Relaxed surfaces of Cd4Sb3As (P21)

Miller indices refer to the conventional cell with roughly a = 8.4 Å, b = 6.4 Å, c = 8.2 Å, beta = 89.2°. A slab's termination, or an adsorbate's site, needn't be the most stable one. Unless it was free, the lattice is the bulk crystal's, which may come from another functional.

A (100) slab (4 As, 16 Cd and 12 Sb atoms), relaxed in r2SCAN+rVV10 with the first 15 atoms held:
32
Lattice="6.3681 0 0 0 8.167 0 0 0 29.3629" pbc="T T F"
Cd 0.359 3.28 11.519
Cd 3.029 7.211 11.481
Sb 4.072 1.614 11.832
As 5.502 5.628 11.785
As 2.318 2.769 13.425
Sb 0.888 6.783 13.378
Cd 6.213 1.186 13.729
Cd 3.543 5.117 13.691
Cd 2.827 1.298 15.634
Cd 0.281 5.313 15.697
Sb 5.475 2.793 15.932
Sb 4.043 6.914 15.871
Sb 2.291 5.719 17.722
Sb 0.859 1.598 17.784
Cd 3.465 3.199 17.957
Sb 5.607 2.441 7.258
Sb 4.009 6.583 7.256
Cd 3.259 0.932 8.027
Cd 6.304 5 7.95
Sb 2.338 5.558 9.304
Sb 0.851 1.475 9.377
Cd 3.894 3.287 9.531
Cd 5.742 7.287 9.62
Cd 5.912 7.234 18.054
Cd 0.612 3.571 19.896
Cd 2.524 7.596 19.878
As 5.531 5.734 20.219
Sb 4.053 1.707 20.266
Cd 3.167 5.183 21.305
Cd 0.211 1.173 21.491
As 2.349 2.806 21.955
Sb 0.77 6.711 22.088

A (001) slab (4 As, 16 Cd and 12 Sb atoms), relaxed in r2SCAN+rVV10:
32
Lattice="6.3681 0 0 0 8.4447 0 0 0 28.6015" pbc="T T F"
Sb 0.952 3.206 7.198
Sb 4.025 0.637 7.253
Cd 2.663 5.246 8.066
Cd 6.086 7.39 8.064
Sb 5.487 4.764 8.732
As 2.348 7.72 8.816
Cd 3.426 2.604 9.134
Cd 0.25 1.495 9.331
Cd 0.305 5.234 11.236
Cd 3.572 7.36 11.15
As 5.541 0.782 11.669
Sb 2.348 3.23 11.663
Sb 0.933 7.573 12.726
Sb 4.107 5.084 12.836
Cd 6.082 2.938 13.211
Cd 3.045 1.052 13.323
Cd 6.229 7.17 15.278
Cd 2.898 5.285 15.391
Sb 0.923 3.139 15.765
Sb 4.117 0.65 15.876
Sb 5.532 4.993 16.939
As 2.357 7.44 16.933
Cd 3.489 2.988 17.366
Cd 0.388 0.862 17.451
Cd 3.434 6.728 19.271
Cd 0.242 5.618 19.467
As 5.532 0.503 19.786
Sb 2.303 3.459 19.869
Cd 2.902 0.833 20.537
Cd 5.848 2.977 20.536
Sb 0.841 7.586 21.349
Sb 4.136 5.016 21.403

A (010) slab (4 As, 16 Cd and 12 Sb atoms), relaxed in r2SCAN+rVV10 with the first 16 atoms held:
32
Lattice="8.167 0 0 0.1149 8.4439 0 0 0 25.7133" pbc="T T F"
Sb 2.678 3.327 10.374
As 5.628 7.624 10.401
Cd 7.099 5.415 10.91
Cd 1.071 1.124 11.112
Cd 5.198 3.092 11.548
Cd 3.28 7.358 11.626
Sb 1.483 5.178 12.126
Sb 6.668 0.773 12.155
As 2.654 0.82 13.585
Sb 5.604 5.117 13.558
Cd 1.183 3.029 14.094
Cd 7.211 7.32 14.296
Cd 3.084 5.352 14.732
Cd 5.002 1.086 14.81
Sb 6.799 3.265 15.31
Sb 1.614 7.671 15.339
Sb 5.58 5.132 6.801
As 2.685 0.755 7.064
Cd 1.051 2.519 8.011
Cd 7.204 6.962 8.087
Cd 3.421 5.469 8.517
Cd 4.751 1.205 8.615
Sb 6.678 3.383 8.774
Sb 1.639 7.67 8.898
As 5.717 7.649 16.823
Sb 2.596 3.422 16.919
Cd 7.466 5.551 17.083
Cd 0.738 1.272 17.259
Cd 3.349 6.894 17.643
Cd 5.136 2.593 17.727
Sb 6.699 0.605 18.819
Sb 1.479 5.233 18.824

A (11-1) slab (6 As, 24 Cd and 18 Sb atoms), relaxed in r2SCAN+rVV10 with the first 18 atoms held:
48
Lattice="10.3563 0 0 -3.8251 9.8607 0 0 0 27.0489" pbc="T T F"
Cd 5.635 6.714 11.258
Cd -3.614 9.567 11.49
Cd 0.01 7.006 11.621
Sb -0.905 9.688 12.146
Cd 3.734 2.525 12.353
Cd 8.716 2.815 12.76
As 7.108 5.083 12.83
As 0.964 3.289 13.032
Sb 6.991 0.581 13.277
Sb 5.186 8.523 13.68
Sb 0.796 5.735 14.002
Sb 5.119 4.066 14.229
Cd 3.465 6.426 14.47
Cd -2.15 6.555 14.756
Sb -1.04 9.196 14.915
Cd 1.812 2.072 15.291
Cd 1.72 9.307 15.559
Cd 6.652 2.3 15.791
Sb 2.899 6.974 7.548
Cd 0.709 5.232 7.895
Cd 5.169 5.572 8.256
As 0.782 2.508 8.424
Cd 3.568 9.622 8.4
As 4.875 0.71 8.63
Cd 2.265 0.317 8.765
Sb 7.009 7.847 8.88
Sb -1.415 5.918 9.502
Sb 4.752 3.117 9.683
Sb 9.124 1.505 9.819
Cd 7.398 3.739 10.253
Cd 1.833 3.859 10.475
Sb 2.837 6.639 10.46
Cd 1.807 9.425 10.967
Cd 6.557 9.469 16.014
Sb 9.418 2.406 16.54
Cd -0.213 5.253 16.693
Cd 4.778 5.521 16.957
As 3.058 7.587 17.173
As 7.348 5.954 17.306
Sb 3.306 3.182 17.401
Sb 5.251 1.306 18.151
Cd -0.389 8.919 18.211
Cd 4.596 9.338 18.419
Cd 7.145 3.656 18.642
Sb -3.098 8.268 18.573
Sb 1.163 6.619 18.777
Cd 1.155 3.641 19.032
Sb 9.237 2.038 19.442
